Relaxed structures from a DFT study of the reaction O-Mg(C5H5)* + H2O → O-Mg(OH)* + CpH (co-reactant's ligand exchange; following O-H* + MgCp2 → O-Mg(C5H5)* + CpH; the grafted Mg is bonded to one O and one OH of the surface) on α-cristobalite SiO2(101) with 4.9 single silanols per nm²

They can include metastable forms and reference structures, such as a clean host or a free molecule. Learned potentials proposed many of the starting structures, and made any amorphous part.

A slab (C5H22MgO65Si32), relaxed in r2SCAN+rVV10 with the first 40 atoms held:
125
Lattice="12.8567 0 0 -2.0524 12.6918 0 0 0 25" pbc="T T F"
H 7.08 2.814 6
H 3.353 5.987 6
H -0.375 9.16 6
H 8.755 12.333 6
H 1.73 0.184 6.474
H 10.859 3.357 6.474
H 7.132 6.53 6.474
H 3.405 9.703 6.474
O 5.86 1.102 7.332
O 2.133 4.275 7.332
O 11.262 7.448 7.332
O 7.535 10.621 7.332
Si 6.589 2.542 7.355
Si 2.862 5.715 7.355
Si -0.866 8.888 7.355
Si 8.264 12.061 7.355
Si 2.254 0.294 7.843
O 9.266 0.518 7.774
Si 11.383 3.467 7.843
O 5.539 3.691 7.774
Si 7.656 6.64 7.843
O 1.812 6.864 7.774
Si 3.929 9.813 7.843
O 10.942 10.037 7.774
O 0 2.816 7.898
O 9.129 5.989 7.898
O 5.402 9.162 7.898
O 1.675 12.335 7.898
Si 5.232 0.017 8.345
O 2.383 1.84 8.29
Si 1.505 3.19 8.345
O 11.512 5.013 8.29
Si 10.634 6.363 8.345
O 7.785 8.186 8.29
Si 6.907 9.536 8.345
O 4.058 11.358 8.29
O 7.806 2.577 8.414
O 4.078 5.75 8.414
O 0.351 8.923 8.414
O 9.48 12.096 8.414
Si 9.106 1.721 8.85
O 10.407 2.677 8.864
Si 5.376 4.889 8.853
O 6.677 5.848 8.865
Si 1.651 8.068 8.854
O 2.958 9.017 8.864
Si 10.781 11.237 8.858
O -0.777 12.196 8.862
O 5.257 0.668 9.814
O 1.528 3.843 9.818
O 10.654 7.006 9.823
O 6.89 10.174 9.83
O 5.185 4.295 10.344
O 8.929 1.147 10.352
O 1.465 7.511 10.362
O 10.593 10.668 10.357
Si 4.566 0.4 11.244
O 0.069 2.185 11.232
O 9.155 5.382 11.238
O 1.771 11.661 11.211
Si 0.857 3.6 11.259
Si 9.972 6.781 11.262
O 5.48 8.527 11.315
Si 6.254 9.951 11.292
O 3.539 1.606 11.564
O -0.16 4.81 11.589
O 8.975 8.007 11.59
O 5.228 11.151 11.653
Si 9.417 1.394 11.876
Si 5.647 4.49 11.884
Si 1.911 7.727 11.903
Si 11.094 10.882 11.889
O 7.129 3.907 12.14
O -0.296 10.282 12.127
O 10.875 0.776 12.154
O 9.529 2.963 12.228
O 5.748 6.062 12.243
O 3.384 7.113 12.178
O 2.024 9.271 12.343
O -1.666 12.454 12.25
O 5.751 0.476 12.353
Si 12.428 1.143 12.378
O 2.02 3.615 12.382
Si 8.668 4.322 12.369
O 11.127 6.778 12.395
Si 4.941 7.444 12.395
O 7.441 10.002 12.386
Si 1.244 10.715 12.451
Si 3.318 2.709 12.73
Si -0.404 5.919 12.746
Si 8.754 9.127 12.743
Si 5.026 12.342 12.724
O 8.353 0.63 12.835
O 4.604 3.692 12.83
O 0.862 6.922 12.844
O 10.034 10.104 12.844
O -0.187 1.829 13.836
O 8.892 4.987 13.84
O 1.549 11.427 13.823
O 5.177 8.045 13.903
O 2.945 1.961 14.124
O 8.366 8.4 14.15
H 0.724 1.783 14.164
H 9.797 4.947 14.179
O -0.754 5.187 14.157
H 6.099 8.163 14.178
O 4.763 11.666 14.208
H 3.279 1.061 14.259
H -0.365 4.321 14.324
H 8.773 7.55 14.346
H 2.413 8.994 14.547
H 3.917 8.904 14.823
H 5.198 12.1 14.96
O 3.094 9.324 15.147
Mg 2.877 11.366 15.217
H 5.195 1.781 15.886
C 5.124 0.828 16.389
H 2.923 0.516 16.559
C 3.927 0.166 16.751
H 7.255 0.332 16.832
C 6.208 0.051 16.868
C 2.219 11.664 17.433
C 3.631 11.592 17.501
H 1.527 10.945 17.846
H 4.203 10.806 17.973

A slab (C5H22MgO65Si32), relaxed in r2SCAN+rVV10 with the first 40 atoms held:
125
Lattice="12.8567 0 0 -2.0524 12.6918 0 0 0 25" pbc="T T F"
H 7.08 2.814 6
H 3.353 5.987 6
H -0.375 9.16 6
H 8.755 12.333 6
H 1.73 0.184 6.474
H 10.859 3.357 6.474
H 7.132 6.53 6.474
H 3.405 9.703 6.474
O 5.86 1.102 7.332
O 2.133 4.275 7.332
O 11.262 7.448 7.332
O 7.535 10.621 7.332
Si 6.589 2.542 7.355
Si 2.862 5.715 7.355
Si -0.866 8.888 7.355
Si 8.264 12.061 7.355
Si 2.254 0.294 7.843
O 9.266 0.518 7.774
Si 11.383 3.467 7.843
O 5.539 3.691 7.774
Si 7.656 6.64 7.843
O 1.812 6.864 7.774
Si 3.929 9.813 7.843
O 10.942 10.037 7.774
O 0 2.816 7.898
O 9.129 5.989 7.898
O 5.402 9.162 7.898
O 1.675 12.335 7.898
Si 5.232 0.017 8.345
O 2.383 1.84 8.29
Si 1.505 3.19 8.345
O 11.512 5.013 8.29
Si 10.634 6.363 8.345
O 7.785 8.186 8.29
Si 6.907 9.536 8.345
O 4.058 11.358 8.29
O 7.806 2.577 8.414
O 4.078 5.75 8.414
O 0.351 8.923 8.414
O 9.48 12.096 8.414
Si 9.106 1.72 8.849
O 10.407 2.677 8.864
Si 5.376 4.888 8.853
O 6.677 5.849 8.865
Si 1.652 8.069 8.855
O 2.958 9.018 8.863
Si 10.781 11.238 8.857
O -0.776 12.195 8.862
O 5.258 0.672 9.812
O 1.529 3.843 9.818
O 10.654 7.004 9.824
O 6.885 10.173 9.831
O 5.184 4.285 10.339
O 8.928 1.144 10.351
O 1.475 7.524 10.369
O 10.588 10.67 10.357
Si 4.566 0.396 11.24
O 0.069 2.18 11.226
O 9.148 5.384 11.239
O 1.781 11.651 11.198
Si 0.856 3.595 11.257
Si 9.97 6.78 11.263
O 5.481 8.527 11.325
Si 6.253 9.952 11.296
O 3.529 1.594 11.559
O -0.163 4.803 11.587
O 8.977 8.01 11.591
O 5.228 11.151 11.663
Si 9.417 1.394 11.874
Si 5.644 4.479 11.88
Si 1.91 7.725 11.915
Si 11.092 10.885 11.888
O 7.127 3.898 12.138
O -0.296 10.286 12.118
O 10.874 0.774 12.153
O 9.532 2.964 12.22
O 5.744 6.052 12.23
O 3.387 7.127 12.203
O 5.75 0.479 12.347
O -1.666 12.454 12.254
Si 12.427 1.143 12.376
O 2.018 3.607 12.383
Si 8.665 4.319 12.367
O 11.124 6.772 12.396
Si 4.952 7.439 12.406
O 2.015 9.27 12.376
O 7.444 10.006 12.386
Si 1.238 10.726 12.447
Si 3.314 2.697 12.728
Si -0.408 5.91 12.745
Si 8.755 9.13 12.742
Si 5.024 12.349 12.727
O 8.354 0.633 12.836
O 4.602 3.679 12.824
O 0.86 6.91 12.841
O 10.038 10.104 12.845
O -0.19 1.836 13.832
O 8.889 4.976 13.84
O 1.55 11.456 13.808
O 5.219 8.021 13.914
O 2.948 1.943 14.12
H 3.255 1.029 14.23
H 0.719 1.787 14.163
H 9.795 4.938 14.177
O -0.761 5.175 14.154
H 6.148 8.13 14.169
O 8.363 8.406 14.15
H 2.569 9.136 14.233
O 4.749 11.692 14.217
H -0.373 4.308 14.319
H 8.8 7.578 14.371
H 3.933 8.906 14.877
O 3.075 9.339 15.037
H 5.246 12.073 14.955
Mg 2.855 11.364 15.233
H 5.202 1.719 15.989
C 5.096 0.756 16.468
H 2.886 0.498 16.58
C 3.875 0.116 16.786
H 7.204 0.187 16.936
C 4.097 12.629 16.947
C 2.121 11.587 17.439
C 3.529 11.475 17.536
H 1.4 10.873 17.812
H 4.069 10.664 18.001

A slab (C5H22MgO65Si32), relaxed in r2SCAN+rVV10 with the first 40 atoms held:
125
Lattice="12.8567 0 0 -2.0524 12.6918 0 0 0 25" pbc="T T F"
H 7.08 2.814 6
H 3.353 5.987 6
H -0.375 9.16 6
H 8.755 12.333 6
H 1.73 0.184 6.474
H 10.859 3.357 6.474
H 7.132 6.53 6.474
H 3.405 9.703 6.474
O 5.86 1.102 7.332
O 2.133 4.275 7.332
O 11.262 7.448 7.332
O 7.535 10.621 7.332
Si 6.589 2.542 7.355
Si 2.862 5.715 7.355
Si -0.866 8.888 7.355
Si 8.264 12.061 7.355
Si 2.254 0.294 7.843
O 9.266 0.518 7.774
Si 11.383 3.467 7.843
O 5.539 3.691 7.774
Si 7.656 6.64 7.843
O 1.812 6.864 7.774
Si 3.929 9.813 7.843
O 10.942 10.037 7.774
O 0 2.816 7.898
O 9.129 5.989 7.898
O 5.402 9.162 7.898
O 1.675 12.335 7.898
Si 5.232 0.017 8.345
O 2.383 1.84 8.29
Si 1.505 3.19 8.345
O 11.512 5.013 8.29
Si 10.634 6.363 8.345
O 7.785 8.186 8.29
Si 6.907 9.536 8.345
O 4.058 11.358 8.29
O 7.806 2.577 8.414
O 4.078 5.75 8.414
O 0.351 8.923 8.414
O 9.48 12.096 8.414
Si 9.106 1.72 8.85
O 10.407 2.677 8.865
Si 5.376 4.889 8.853
O 6.677 5.849 8.865
Si 1.65 8.067 8.857
O 2.958 9.015 8.863
Si 10.782 11.237 8.857
O -0.778 12.198 8.862
O 5.265 0.677 9.809
O 1.525 3.839 9.821
O 10.65 7.005 9.824
O 6.889 10.176 9.83
O 5.187 4.297 10.346
O 8.928 1.146 10.353
O 1.46 7.507 10.361
O 10.599 10.666 10.357
Si 4.554 0.412 11.229
O 0.051 2.199 11.241
O 9.143 5.388 11.241
O 1.744 11.685 11.186
Si 0.85 3.608 11.263
Si 9.963 6.786 11.26
O 5.471 8.535 11.312
Si 6.247 9.958 11.289
O 3.537 1.631 11.533
O -0.156 4.827 11.592
O 8.967 8.015 11.584
O 5.222 11.159 11.65
Si 9.409 1.397 11.878
Si 5.639 4.496 11.888
Si 1.906 7.752 11.903
Si -1.76 10.885 11.89
O -0.295 10.287 12.144
O 10.865 0.779 12.167
O 9.518 2.966 12.227
O 7.119 3.915 12.157
O 5.74 6.07 12.244
O 3.371 7.108 12.168
O -1.671 12.46 12.243
O 5.734 0.483 12.345
O 2.052 9.303 12.279
Si 12.42 1.146 12.381
O 2.008 3.612 12.394
Si 8.661 4.327 12.373
O 11.113 6.784 12.398
Si 4.922 7.447 12.382
O 7.429 10.006 12.39
Si 1.253 10.722 12.434
Si 3.313 2.708 12.721
Si -0.404 5.942 12.743
Si 8.748 9.134 12.737
Si 5.009 12.352 12.716
O 8.342 0.631 12.836
O 4.591 3.702 12.833
O 0.847 6.958 12.841
O 10.027 10.112 12.84
O -0.189 1.821 13.845
O 8.896 4.989 13.844
O 1.572 11.463 13.79
O 5.15 8.053 13.894
O 2.964 1.918 14.1
O 8.361 8.406 14.146
H 3.248 0.991 14.163
H 0.726 1.78 14.161
H 9.808 4.965 14.166
O -0.748 5.206 14.157
H 6.072 8.197 14.156
O 4.727 11.686 14.206
H -0.361 4.337 14.311
H 8.773 7.559 14.341
H 3.935 8.872 14.777
H 5.278 12.011 14.93
Mg 2.842 11.337 15.215
O 3.239 9.336 15.296
H 5.076 1.649 15.979
H 3.213 8.924 16.163
H 2.787 0.363 16.526
C 4.99 0.693 16.476
C 3.782 0.022 16.775
H 7.104 0.191 16.99
C 4.004 12.606 16.993
C 2.048 11.514 17.458
C 3.456 11.455 17.599
H 1.337 10.797 17.841
H 4.015 10.68 18.106

A slab (C5H20MgO64Si32), relaxed in r2SCAN+rVV10 with the first 40 atoms held:
122
Lattice="12.8567 0 0 -2.0524 12.6918 0 0 0 25" pbc="T T F"
H 7.08 2.814 6
H 3.353 5.987 6
H -0.375 9.16 6
H 8.755 12.333 6
H 1.73 0.184 6.474
H 10.859 3.357 6.474
H 7.132 6.53 6.474
H 3.405 9.703 6.474
O 5.86 1.102 7.332
O 2.133 4.275 7.332
O 11.262 7.448 7.332
O 7.535 10.621 7.332
Si 6.589 2.542 7.355
Si 2.862 5.715 7.355
Si -0.866 8.888 7.355
Si 8.264 12.061 7.355
Si 2.254 0.294 7.843
O 9.266 0.518 7.774
Si 11.383 3.467 7.843
O 5.539 3.691 7.774
Si 7.656 6.64 7.843
O 1.812 6.864 7.774
Si 3.929 9.813 7.843
O 10.942 10.037 7.774
O 0 2.816 7.898
O 9.129 5.989 7.898
O 5.402 9.162 7.898
O 1.675 12.335 7.898
Si 5.232 0.017 8.345
O 2.383 1.84 8.29
Si 1.505 3.19 8.345
O 11.512 5.013 8.29
Si 10.634 6.363 8.345
O 7.785 8.186 8.29
Si 6.907 9.536 8.345
O 4.058 11.358 8.29
O 7.806 2.577 8.414
O 4.078 5.75 8.414
O 0.351 8.923 8.414
O 9.48 12.096 8.414
Si 9.105 1.721 8.85
O 10.407 2.675 8.865
Si 5.376 4.89 8.855
O 6.679 5.847 8.864
Si 1.65 8.068 8.859
O 2.957 9.017 8.862
Si 10.78 11.238 8.854
O -0.777 12.196 8.863
O 5.277 0.672 9.81
O 1.524 3.825 9.829
O 10.648 7.002 9.825
O 6.906 10.17 9.832
O 5.182 4.301 10.348
O 8.918 1.149 10.353
O 1.456 7.529 10.37
O 10.582 10.666 10.351
Si 4.546 0.4 11.216
O 0.036 2.19 11.246
O 9.161 5.362 11.239
O 1.731 11.673 11.156
Si 0.852 3.591 11.273
Si 9.966 6.769 11.262
O 5.47 8.511 11.282
Si 6.25 9.928 11.282
O 3.53 1.616 11.514
O -0.142 4.819 11.607
O 8.96 7.988 11.593
O 5.23 11.14 11.63
Si 9.394 1.38 11.883
Si 5.631 4.499 11.893
Si 1.911 7.754 11.913
Si 11.074 10.88 11.883
O -0.315 10.278 12.121
O 10.851 0.76 12.161
O 7.114 3.914 12.15
O 3.375 7.119 12.162
O -1.681 12.451 12.249
O 9.499 2.944 12.256
O 5.729 6.065 12.265
O 2.04 9.309 12.319
O 5.711 0.449 12.351
Si 12.404 1.136 12.383
O 2.003 3.571 12.412
Si 8.656 4.317 12.378
O 11.12 6.777 12.395
Si 4.928 7.458 12.402
O 7.417 9.975 12.403
Si 1.224 10.724 12.401
Si 3.321 2.678 12.723
Si 8.743 9.108 12.746
Si 4.993 12.326 12.695
O 8.328 0.595 12.83
O 4.588 3.684 12.827
Si -0.398 5.939 12.751
O 0.851 6.958 12.848
O 10.012 10.103 12.834
O 8.888 4.997 13.841
O 1.539 11.49 13.756
O -0.219 1.806 13.851
O 5.157 8.1 13.878
H 3.211 0.888 14.05
O 3.027 1.844 14.089
H 0.684 1.749 14.19
H 9.794 4.958 14.176
O -0.749 5.215 14.168
H 6.07 8.12 14.194
O 8.394 8.387 14.165
O 4.642 11.664 14.184
H -0.344 4.36 14.347
H 8.767 7.514 14.328
H 5.372 11.27 14.677
Mg 2.845 11.011 15.043
H 3.112 8.115 15.893
C 3.014 9.091 16.342
H 0.81 9.353 16.523
H 5.138 9.703 16.632
C 1.804 9.742 16.684
C 4.087 9.941 16.717
C 2.124 10.999 17.251
C 3.538 11.123 17.273
H 1.419 11.726 17.624
H 4.094 11.957 17.675

A slab (H16MgO65Si32), relaxed in r2SCAN+rVV10 with the first 40 atoms held:
114
Lattice="12.8567 0 0 -2.0524 12.6918 0 0 0 25" pbc="T T F"
H 7.08 2.814 6
H 3.353 5.987 6
H -0.375 9.16 6
H 8.755 12.333 6
H 1.73 0.184 6.474
H 10.859 3.357 6.474
H 7.132 6.53 6.474
H 3.405 9.703 6.474
O 5.86 1.102 7.332
O 2.133 4.275 7.332
O 11.262 7.448 7.332
O 7.535 10.621 7.332
Si 6.589 2.542 7.355
Si 2.862 5.715 7.355
Si -0.866 8.888 7.355
Si 8.264 12.061 7.355
Si 2.254 0.294 7.843
O 9.266 0.518 7.774
Si 11.383 3.467 7.843
O 5.539 3.691 7.774
Si 7.656 6.64 7.843
O 1.812 6.864 7.774
Si 3.929 9.813 7.843
O 10.942 10.037 7.774
O 0 2.816 7.898
O 9.129 5.989 7.898
O 5.402 9.162 7.898
O 1.675 12.335 7.898
Si 5.232 0.017 8.345
O 2.383 1.84 8.29
Si 1.505 3.19 8.345
O 11.512 5.013 8.29
Si 10.634 6.363 8.345
O 7.785 8.186 8.29
Si 6.907 9.536 8.345
O 4.058 11.358 8.29
O 7.806 2.577 8.414
O 4.078 5.75 8.414
O 0.351 8.923 8.414
O 9.48 12.096 8.414
Si 10.777 11.238 8.848
Si 9.105 1.719 8.852
O 10.407 2.674 8.865
Si 5.374 4.889 8.857
O 6.68 5.842 8.865
Si 1.653 8.073 8.858
O 2.959 9.02 8.862
O -0.775 12.191 8.864
O 5.287 0.656 9.821
O 1.534 3.822 9.83
O 10.623 6.984 9.838
O 6.952 10.164 9.824
O 5.151 4.305 10.346
O 10.551 10.659 10.336
O 8.922 1.133 10.35
O 1.466 7.589 10.392
O 1.726 11.649 11.136
Si 4.57 0.366 11.228
O 0.051 2.185 11.245
O 5.557 8.44 11.249
Si 0.874 3.582 11.279
O 9.215 5.338 11.328
Si 9.99 6.761 11.308
Si 6.299 9.874 11.262
O 3.56 1.571 11.56
O -0.098 4.82 11.627
O 5.235 11.069 11.556
O 8.983 7.974 11.666
Si 9.408 1.336 11.882
Si 5.642 4.47 11.883
Si 1.96 7.756 11.926
Si 11.067 10.865 11.855
O -0.323 10.216 12.027
O 10.876 0.724 12.136
O 7.119 3.849 12.057
O 3.424 7.129 12.135
O -1.636 12.436 12.215
O 9.492 2.89 12.282
O 5.748 6.022 12.297
O 5.729 0.34 12.372
Si 12.425 1.112 12.368
O 2.032 3.544 12.409
Si 8.639 4.263 12.403
O 11.183 6.783 12.399
Si 4.99 7.442 12.414
O 2.093 9.325 12.409
O 7.444 9.97 12.394
Si 1.171 10.716 12.359
Si 3.343 2.656 12.746
Si 5.032 12.225 12.656
O 8.353 0.503 12.813
O 4.616 3.65 12.834
Si -0.347 5.941 12.773
Si 8.771 9.12 12.804
O 10.041 10.117 12.847
O 0.903 6.971 12.862
O -0.206 1.765 13.842
O 5.302 8.145 13.824
O 1.486 11.405 13.757
O 8.704 4.865 13.903
H 3.264 0.912 14.141
O 3.028 1.854 14.125
O 4.701 11.419 14.093
H 0.697 1.715 14.186
O -0.633 5.231 14.203
H 9.551 5.162 14.248
H -0.369 4.312 14.312
O 8.572 8.499 14.28
H 7.711 8.101 14.449
Mg 2.948 10.348 14.371
H 4.59 8.322 14.549
H 5.442 10.915 14.457
O 3.558 8.95 15.418
H 3.136 8.358 16.037

A slab (H16MgO65Si32), relaxed in r2SCAN+rVV10 with the first 40 atoms held:
114
Lattice="12.8567 0 0 -2.0524 12.6918 0 0 0 25" pbc="T T F"
H 7.08 2.814 6
H 3.353 5.987 6
H -0.375 9.16 6
H 8.755 12.333 6
H 1.73 0.184 6.474
H 10.859 3.357 6.474
H 7.132 6.53 6.474
H 3.405 9.703 6.474
O 5.86 1.102 7.332
O 2.133 4.275 7.332
O 11.262 7.448 7.332
O 7.535 10.621 7.332
Si 6.589 2.542 7.355
Si 2.862 5.715 7.355
Si -0.866 8.888 7.355
Si 8.264 12.061 7.355
Si 2.254 0.294 7.843
O 9.266 0.518 7.774
Si 11.383 3.467 7.843
O 5.539 3.691 7.774
Si 7.656 6.64 7.843
O 1.812 6.864 7.774
Si 3.929 9.813 7.843
O 10.942 10.037 7.774
O 0 2.816 7.898
O 9.129 5.989 7.898
O 5.402 9.162 7.898
O 1.675 12.335 7.898
Si 5.232 0.017 8.345
O 2.383 1.84 8.29
Si 1.505 3.19 8.345
O 11.512 5.013 8.29
Si 10.634 6.363 8.345
O 7.785 8.186 8.29
Si 6.907 9.536 8.345
O 4.058 11.358 8.29
O 7.806 2.577 8.414
O 4.078 5.75 8.414
O 0.351 8.923 8.414
O 9.48 12.096 8.414
Si 9.109 1.722 8.842
Si 5.379 4.894 8.849
O 10.409 2.678 8.863
O 6.681 5.848 8.864
Si 1.647 8.067 8.86
O 2.956 9.014 8.861
Si 10.774 11.234 8.85
O -0.78 12.194 8.864
O 5.327 0.617 9.849
O 1.51 3.787 9.85
O 10.663 7.023 9.814
O 6.896 10.162 9.834
O 8.931 1.145 10.334
O 5.196 4.307 10.344
O 10.526 10.647 10.329
O 1.432 7.512 10.359
Si 4.571 0.33 11.238
O 9.187 5.372 11.2
Si 9.975 6.786 11.246
O 1.717 11.636 11.153
O 0.015 2.179 11.325
Si 0.84 3.571 11.296
O 5.45 8.563 11.345
Si 6.254 9.965 11.301
O 3.597 1.602 11.52
O -0.128 4.805 11.645
O 8.954 7.984 11.584
O 5.274 11.213 11.627
Si 9.367 1.399 11.867
Si 5.684 4.548 11.87
Si 1.915 7.74 11.895
Si 11.05 10.826 11.851
O -0.344 10.196 11.999
O 7.155 3.942 12.131
O 3.371 7.071 12.086
O 10.8 0.712 12.179
O 9.557 2.968 12.204
O 5.751 6.106 12.243
O -1.713 12.402 12.222
Si 8.703 4.331 12.347
O 2.028 9.29 12.298
Si 12.359 1.07 12.384
O 2.017 3.519 12.424
O 11.127 6.78 12.38
Si 4.896 7.475 12.419
O 7.435 9.978 12.403
Si 1.166 10.671 12.388
O 5.61 0.314 12.53
Si 3.394 2.723 12.66
O 8.223 0.748 12.79
O 4.646 3.712 12.808
Si -0.396 5.957 12.759
O 0.87 6.944 12.85
Si 8.738 9.087 12.758
O 10.015 10.076 12.84
Si 5.044 12.277 12.823
O 1.284 11.462 13.741
O 8.935 5.01 13.811
O -0.18 1.719 13.862
O 4.984 8.022 13.931
O 3.25 1.877 14.096
H 9.847 5.009 14.135
O -0.775 5.263 14.188
O 8.441 8.358 14.174
H 5.758 8.505 14.233
O 4.964 11.558 14.24
H 2.319 1.703 14.302
H 8.636 7.418 14.252
Mg 4.424 0.142 14.393
H -0.222 4.54 14.494
H 12.276 1.265 14.609
H 4.614 12.119 15.023
O 5.667 0.323 15.749
H 5.903 0.936 16.438

A slab (H16MgO65Si32), relaxed in r2SCAN+rVV10 with the first 40 atoms held:
114
Lattice="12.8567 0 0 -2.0524 12.6918 0 0 0 25" pbc="T T F"
H 7.08 2.814 6
H 3.353 5.987 6
H -0.375 9.16 6
H 8.755 12.333 6
H 1.73 0.184 6.474
H 10.859 3.357 6.474
H 7.132 6.53 6.474
H 3.405 9.703 6.474
O 5.86 1.102 7.332
O 2.133 4.275 7.332
O 11.262 7.448 7.332
O 7.535 10.621 7.332
Si 6.589 2.542 7.355
Si 2.862 5.715 7.355
Si -0.866 8.888 7.355
Si 8.264 12.061 7.355
Si 2.254 0.294 7.843
O 9.266 0.518 7.774
Si 11.383 3.467 7.843
O 5.539 3.691 7.774
Si 7.656 6.64 7.843
O 1.812 6.864 7.774
Si 3.929 9.813 7.843
O 10.942 10.037 7.774
O 0 2.816 7.898
O 9.129 5.989 7.898
O 5.402 9.162 7.898
O 1.675 12.335 7.898
Si 5.232 0.017 8.345
O 2.383 1.84 8.29
Si 1.505 3.19 8.345
O 11.512 5.013 8.29
Si 10.634 6.363 8.345
O 7.785 8.186 8.29
Si 6.907 9.536 8.345
O 4.058 11.358 8.29
O 7.806 2.577 8.414
O 4.078 5.75 8.414
O 0.351 8.923 8.414
O 9.48 12.096 8.414
Si 9.11 1.721 8.847
O 10.407 2.679 8.865
Si 5.378 4.895 8.856
O 6.68 5.849 8.862
Si 1.649 8.062 8.852
O 2.952 9.02 8.862
Si 10.778 11.235 8.854
O -0.777 12.193 8.861
O 1.507 3.838 9.817
O 10.645 7.011 9.821
O 6.943 10.185 9.819
O 5.242 0.63 9.855
O 8.942 1.14 10.348
O 1.46 7.452 10.333
O 10.559 10.651 10.341
O 5.199 4.34 10.362
O 9.162 5.379 11.243
O 5.438 8.529 11.2
Si 6.251 9.922 11.24
O 1.63 11.721 11.239
Si 4.493 0.415 11.273
O 0.044 2.192 11.254
Si 0.83 3.61 11.258
Si 9.964 6.786 11.26
O -0.192 4.822 11.576
O 8.951 8.002 11.586
O 5.229 11.145 11.553
O 3.584 1.682 11.658
Si 9.409 1.39 11.878
Si 5.65 4.571 11.904
Si 1.911 7.718 11.868
Si 11.049 10.863 11.875
O 3.385 7.111 12.146
O -0.364 10.206 12.107
O 10.859 0.779 12.2
O 9.492 2.954 12.238
O 7.117 3.955 12.176
O 2.027 9.286 12.174
O -1.682 12.435 12.213
O 5.777 6.142 12.27
Si 12.429 1.13 12.395
O 1.993 3.654 12.371
Si 8.667 4.334 12.385
O 11.115 6.799 12.395
Si 4.924 7.507 12.362
O 7.374 9.959 12.398
Si 1.17 10.651 12.417
O 5.649 0.336 12.474
Si -0.41 5.94 12.732
Si 8.715 9.112 12.744
Si 5.032 12.274 12.667
O 8.299 0.615 12.792
Si 3.31 2.818 12.811
O 0.859 6.935 12.82
O 9.966 10.124 12.833
O 4.59 3.816 12.852
O 5.168 8.255 13.8
O 1.457 11.262 13.836
O -0.149 1.776 13.859
O 8.928 4.993 13.851
O -0.766 5.219 14.149
H 6.067 8.169 14.15
O 4.714 11.556 14.14
H 0.769 1.749 14.174
O 2.954 2.177 14.23
H 9.845 4.965 14.16
O 8.352 8.387 14.157
H 4.953 10.621 14.231
H -0.293 4.411 14.376
H 8.783 7.55 14.359
Mg 2.813 12.317 14.515
H 3.687 1.847 14.882
O 4.75 1.112 15.6
H 5.32 1.622 16.169

A slab (H16MgO65Si32), relaxed in r2SCAN+rVV10 with the first 40 atoms held:
114
Lattice="12.8567 0 0 -2.0524 12.6918 0 0 0 25" pbc="T T F"
H 7.08 2.814 6
H 3.353 5.987 6
H -0.375 9.16 6
H 8.755 12.333 6
H 1.73 0.184 6.474
H 10.859 3.357 6.474
H 7.132 6.53 6.474
H 3.405 9.703 6.474
O 5.86 1.102 7.332
O 2.133 4.275 7.332
O 11.262 7.448 7.332
O 7.535 10.621 7.332
Si 6.589 2.542 7.355
Si 2.862 5.715 7.355
Si -0.866 8.888 7.355
Si 8.264 12.061 7.355
Si 2.254 0.294 7.843
O 9.266 0.518 7.774
Si 11.383 3.467 7.843
O 5.539 3.691 7.774
Si 7.656 6.64 7.843
O 1.812 6.864 7.774
Si 3.929 9.813 7.843
O 10.942 10.037 7.774
O 0 2.816 7.898
O 9.129 5.989 7.898
O 5.402 9.162 7.898
O 1.675 12.335 7.898
Si 5.232 0.017 8.345
O 2.383 1.84 8.29
Si 1.505 3.19 8.345
O 11.512 5.013 8.29
Si 10.634 6.363 8.345
O 7.785 8.186 8.29
Si 6.907 9.536 8.345
O 4.058 11.358 8.29
O 7.806 2.577 8.414
O 4.078 5.75 8.414
O 0.351 8.923 8.414
O 9.48 12.096 8.414
Si 9.11 1.722 8.847
O 10.407 2.679 8.865
Si 5.378 4.895 8.856
O 6.68 5.849 8.862
Si 1.649 8.062 8.853
O 2.952 9.02 8.862
Si 10.778 11.235 8.855
O -0.777 12.193 8.861
O 1.508 3.837 9.817
O 10.647 7.011 9.821
O 6.943 10.185 9.819
O 5.241 0.629 9.855
O 8.941 1.144 10.35
O 1.459 7.452 10.333
O 10.558 10.652 10.342
O 5.199 4.341 10.362
O 9.162 5.375 11.237
O 5.436 8.529 11.199
Si 6.25 9.922 11.24
O 1.628 11.72 11.239
Si 4.491 0.414 11.272
O 0.044 2.188 11.251
Si 0.829 3.607 11.258
Si 9.964 6.784 11.258
O -0.195 4.819 11.575
O 8.948 7.998 11.582
O 5.23 11.146 11.553
O 3.583 1.682 11.657
Si 9.406 1.392 11.881
Si 5.648 4.572 11.904
Si 1.908 7.717 11.869
Si 11.046 10.861 11.877
O 3.383 7.111 12.147
O -0.367 10.206 12.11
O 10.856 0.781 12.203
O 9.49 2.955 12.245
O 7.115 3.957 12.176
O 2.024 9.285 12.176
O -1.687 12.433 12.219
O 5.775 6.143 12.271
Si 12.427 1.131 12.396
O 1.99 3.652 12.371
Si 8.665 4.337 12.384
O 11.113 6.795 12.395
Si 4.922 7.509 12.362
O 7.373 9.956 12.398
Si 1.168 10.651 12.418
O 5.647 0.334 12.474
Si -0.412 5.936 12.731
Si 8.713 9.105 12.743
Si 5.03 12.273 12.668
O 8.296 0.616 12.793
Si 3.309 2.817 12.81
O 0.856 6.931 12.82
O 9.963 10.118 12.833
O 4.588 3.816 12.852
O 8.925 5.008 13.846
O 5.165 8.258 13.799
O 1.456 11.264 13.836
O -0.149 1.783 13.857
O -0.766 5.211 14.147
H 6.064 8.174 14.149
O 4.713 11.554 14.14
H 0.769 1.754 14.173
O 2.955 2.174 14.23
H 9.842 4.976 14.158
O 8.353 8.372 14.152
H 4.95 10.618 14.23
H 8.756 7.515 14.329
H -0.308 4.391 14.36
Mg 2.812 12.322 14.514
H 3.694 1.852 14.88
O 4.762 1.122 15.593
H 5.335 1.634 16.157
